Relaxed surfaces of AuPt3Li4In4Mg4 (P-43m)

Miller indices refer to the conventional cell with roughly a = 6.5 Å. A slab's termination, or an adsorbate's site, needn't be the most stable one. Unless it was free, the lattice is the bulk crystal's, which may come from another functional.

A (111) slab (3 Au, 12 In, 12 Li, 12 Mg and 9 Pt atoms), relaxed in PBEsol with the first 16 atoms held:
48
Lattice="9.1277 0 0 4.5638 7.9048 0 0 0 24.6015" pbc="T T F"
Li 0 0 10.896
Li 4.564 0 10.896
Li 2.282 3.952 10.896
Li 6.846 3.952 10.896
In 2.245 1.296 11.813
In 6.883 1.296 11.813
In 4.564 5.313 11.813
In 9.128 5.27 11.873
Au 4.564 2.635 12.76
Pt 9.128 2.635 12.76
Pt 6.846 6.587 12.76
Pt 11.41 6.587 12.76
Mg 0 0 13.649
Mg 6.88 3.972 13.705
Mg 11.375 3.972 13.705
Mg 9.128 7.865 13.705
Li 4.564 2.635 7.116
Li 9.128 2.627 7.228
Li 6.839 6.591 7.228
Li 11.416 6.591 7.228
In 0 0 8.212
In 4.564 0.062 8.177
In 2.335 3.922 8.177
In 6.792 3.922 8.177
Au 9.128 5.27 8.946
Pt 2.275 1.314 9.03
Pt 6.852 1.314 9.03
Pt 4.564 5.277 9.03
Mg 4.564 2.635 9.921
Mg 9.128 2.611 9.999
Mg 6.825 6.599 9.999
Mg 11.431 6.599 9.999
Li 2.287 1.32 14.555
Li 6.841 1.32 14.555
Li 4.564 5.264 14.555
Li 9.128 5.27 14.606
In 4.564 2.635 15.704
In 9.128 2.657 15.668
In 6.865 6.576 15.668
In 11.391 6.576 15.668
Pt 6.847 3.953 16.326
Pt 11.408 3.953 16.326
Pt 9.128 7.903 16.326
Au 0 0 16.431
Mg 2.353 1.358 17.264
Mg 6.775 1.358 17.264
Mg 4.564 5.188 17.264
Mg 9.128 5.27 17.265

A (111) slab (3 Au, 12 In, 12 Li, 12 Mg and 9 Pt atoms), relaxed in PBEsol with the first 20 atoms held:
48
Lattice="9.1277 0 0 4.5638 7.9048 0 0 0 25.5191" pbc="T T F"
Li 0 0 10.896
Li 4.564 0 10.896
Li 2.282 3.952 10.896
Li 6.846 3.952 10.896
In 2.245 1.296 11.813
In 6.883 1.296 11.813
In 4.564 5.313 11.813
In 9.128 5.27 11.873
Au 4.564 2.635 12.76
Pt 9.128 2.635 12.76
Pt 6.846 6.587 12.76
Pt 11.41 6.587 12.76
Mg 0 0 13.649
Mg 6.88 3.972 13.705
Mg 11.375 3.972 13.705
Mg 9.128 7.865 13.705
Li 2.282 1.317 14.623
Li 6.846 1.317 14.623
Li 4.564 5.27 14.623
Li 9.128 5.27 14.623
Li 9.128 2.668 7.23
Li 6.875 6.571 7.23
Li 11.381 6.571 7.23
In 4.564 0.196 8.117
In 2.452 3.854 8.117
In 6.676 3.854 8.117
In 0 0 8.192
Au 9.128 5.27 8.907
Pt 2.246 1.297 9.074
Pt 6.881 1.297 9.074
Pt 4.564 5.311 9.074
Mg 4.564 2.635 9.852
Mg 9.128 2.621 10.002
Mg 6.834 6.594 10.002
Mg 11.422 6.594 10.002
In 4.564 2.635 15.581
In 9.128 2.7 15.681
In 6.902 6.555 15.681
In 11.353 6.555 15.681
Au 0 0 16.345
Pt 4.564 0.056 16.417
Pt 2.331 3.924 16.417
Pt 6.797 3.924 16.417
Mg 2.234 1.29 17.287
Mg 6.894 1.29 17.287
Mg 4.564 5.325 17.287
Mg 9.128 5.27 17.322
Li 4.564 2.635 18.243

A (110) slab (3 Au, 12 In, 12 Li, 12 Mg and 9 Pt atoms), relaxed in PBEsol with the first 16 atoms held:
48
Lattice="6.4542 0 0 0 9.1277 0 0 0 25.7868" pbc="T T F"
Pt 0 0 11.734
Li 3.227 0 11.734
Mg 1.638 2.248 11.734
In 4.814 2.245 11.734
Au 0 4.564 11.734
Li 3.227 4.564 11.734
Mg 1.638 6.88 11.734
In 4.814 6.883 11.734
In 1.64 0 13.979
Mg 4.816 0 13.981
Li 0 2.282 14.016
Pt 3.227 2.282 14.016
Li 0 6.846 14.016
Pt 3.227 6.846 14.016
In 1.64 4.564 14.053
Mg 4.816 4.564 14.05
Li 3.287 4.564 6.884
Li 3.324 0 7.065
In 4.871 2.338 7.101
In 4.871 6.789 7.101
Mg 1.501 2.322 7.199
Mg 1.501 6.806 7.199
Au 6.378 0 7.295
Pt 6.396 4.564 7.401
Pt 3.236 2.26 9.433
In 1.699 4.564 9.411
Mg 4.754 4.564 9.436
Pt 3.236 6.867 9.433
In 1.65 0 9.468
Mg 4.799 0 9.506
Li 6.427 2.319 9.505
Li 6.427 6.809 9.505
Li 3.178 0 16.299
Mg 1.6 2.319 16.255
In 4.849 2.309 16.297
Pt 0.003 4.564 16.339
Li 3.211 4.564 16.297
Mg 1.6 6.809 16.255
In 4.849 6.819 16.297
Au 0.027 0 16.362
Pt 3.145 2.276 18.365
Pt 3.145 6.852 18.365
Mg 4.684 0 18.643
Mg 4.701 4.564 18.575
Li 0.103 2.279 18.696
In 1.68 4.564 18.655
Li 0.103 6.849 18.696
In 1.706 0 18.79

A (221) slab (5 Au, 20 In, 20 Li, 20 Mg and 15 Pt atoms), relaxed in PBEsol with the first 32 atoms held:
80
Lattice="9.1277 0 0 4.5638 13.6915 0 0 0 25.6592" pbc="T T F"
Mg 2.248 0.023 10.943
Mg 6.88 0.023 10.943
In 4.564 6.883 10.909
In 9.128 6.858 10.979
Li 4.564 1.521 11.473
Li 9.128 1.521 11.473
Pt 6.846 8.367 11.473
Pt 11.41 8.367 11.473
In 2.245 3.018 12.002
In 6.883 3.018 12.002
Mg 4.564 9.877 11.97
Mg 9.128 9.854 12.035
Au 4.564 4.564 12.549
Pt 9.128 4.564 12.549
Li 6.846 11.41 12.549
Li 11.41 11.41 12.549
Mg 2.248 6.108 13.094
Mg 6.88 6.108 13.094
In 9.128 12.943 13.13
In 4.564 12.968 13.06
Pt 2.282 0.761 13.624
Pt 6.846 0.761 13.624
Li 4.564 7.606 13.624
Li 9.128 7.606 13.624
Mg 9.128 2.27 14.122
Mg 4.564 2.248 14.186
In 6.883 9.103 14.153
In 11.372 9.103 14.153
Li 2.282 3.803 14.7
Li 6.846 3.803 14.7
Au 4.564 10.649 14.7
Pt 9.128 10.649 14.7
Li 9.128 3.048 7.231
In 2.435 4.504 7.718
In 6.693 4.504 7.718
Li 6.882 12.928 8.247
Li 11.374 12.928 8.247
Au 9.128 5.901 8.345
Pt 4.564 5.988 8.448
In 4.564 0.926 8.749
Mg 6.827 7.481 8.792
Mg 11.428 7.481 8.792
In 9.128 0.747 8.861
Li 4.564 9.304 8.984
Li 9.128 9.33 9.185
Pt 2.24 2.251 9.361
Pt 6.888 2.251 9.361
Mg 4.564 3.706 9.763
Mg 9.128 3.733 9.941
In 6.785 10.622 9.874
In 11.47 10.622 9.874
Au 9.128 12.163 10.302
Pt 4.564 12.165 10.4
Li 2.313 5.289 10.482
Li 6.815 5.289 10.482
Mg 6.876 12.132 15.169
Mg 11.379 12.132 15.169
In 4.564 5.376 15.273
In 9.128 5.424 15.312
Pt 2.325 6.865 15.736
Pt 6.803 6.865 15.736
Li 4.564 13.631 15.694
Li 9.128 13.626 15.736
Mg 4.564 8.372 16.232
Mg 9.128 8.244 16.313
In 2.335 1.54 16.384
In 6.793 1.54 16.384
Au 9.128 3.007 16.731
Pt 4.564 3.111 16.745
Li 6.85 9.874 17.065
Li 11.405 9.874 17.065
Mg 2.236 4.551 17.262
Mg 6.892 4.551 17.262
In 9.128 11.412 17.476
In 4.564 11.395 17.597
Pt 6.847 12.864 17.641
Pt 11.409 12.864 17.641
Li 4.564 6.163 17.891
Mg 9.128 0.623 18.28
Mg 4.564 0.726 18.271

A (210) slab (4 Au, 16 In, 16 Li, 16 Mg and 12 Pt atoms), relaxed in PBEsol with the first 20 atoms held:
64
Lattice="6.4542 0 0 0 14.4321 0 0 0 25.8422" pbc="T T F"
In 1.64 12.279 11.432
Mg 4.816 12.278 11.434
Mg 1.638 5.084 11.478
In 4.814 5.086 11.479
Li 0 0 12.189
Pt 3.227 0 12.189
Pt 0 7.216 12.189
Li 3.227 7.216 12.189
In 1.64 2.153 12.946
Mg 4.816 2.154 12.943
Mg 1.638 9.348 12.899
In 4.814 9.346 12.899
Li 0 4.33 13.632
Pt 3.227 4.33 13.632
Au 0 11.546 13.632
Li 3.227 11.546 13.632
In 1.64 6.506 14.318
Mg 4.816 6.505 14.321
Mg 1.638 13.743 14.364
In 4.814 13.746 14.365
Mg 4.796 13.748 7.245
In 1.624 13.765 7.178
Li 0.09 1.604 7.609
Li 3.48 7.617 7.589
Pt 3.178 1.365 8.071
Au 6.315 8.708 8.149
In 1.721 3.661 8.415
Mg 4.714 3.642 8.54
Mg 1.621 10.816 8.546
In 4.68 10.848 8.458
Li 0.129 5.976 8.786
Pt 6.441 12.896 9.261
Pt 3.193 5.712 9.429
Li 3.207 13.001 9.373
Mg 1.571 0.671 10.042
In 4.878 0.676 10.016
In 1.7 7.923 10.024
Mg 4.767 7.871 10.12
Li 3.197 2.831 10.735
Au 0.008 2.901 10.729
Li 6.425 10.109 10.721
Pt 3.23 10.124 10.771
Pt 6.449 1.426 15.037
Pt 3.216 8.676 15.028
Li 6.436 8.741 15.053
Li 3.189 1.457 15.192
Mg 1.614 3.668 15.707
In 4.888 3.604 15.797
Mg 4.73 10.833 15.828
In 1.711 10.83 15.852
Li 6.435 12.979 16.387
Au 6.442 5.816 16.48
Pt 3.204 13.094 16.555
Mg 1.558 7.983 17.197
Mg 4.833 0.751 17.293
In 4.859 7.977 17.28
In 1.456 0.725 17.359
Li 3.413 5.433 17.401
Pt 3.114 2.764 17.588
Pt 6.403 10.197 17.753
Li 0.305 3.535 18.191
Li 3.343 9.924 18.481
Mg 1.558 12.254 18.557
In 4.864 12.252 18.617
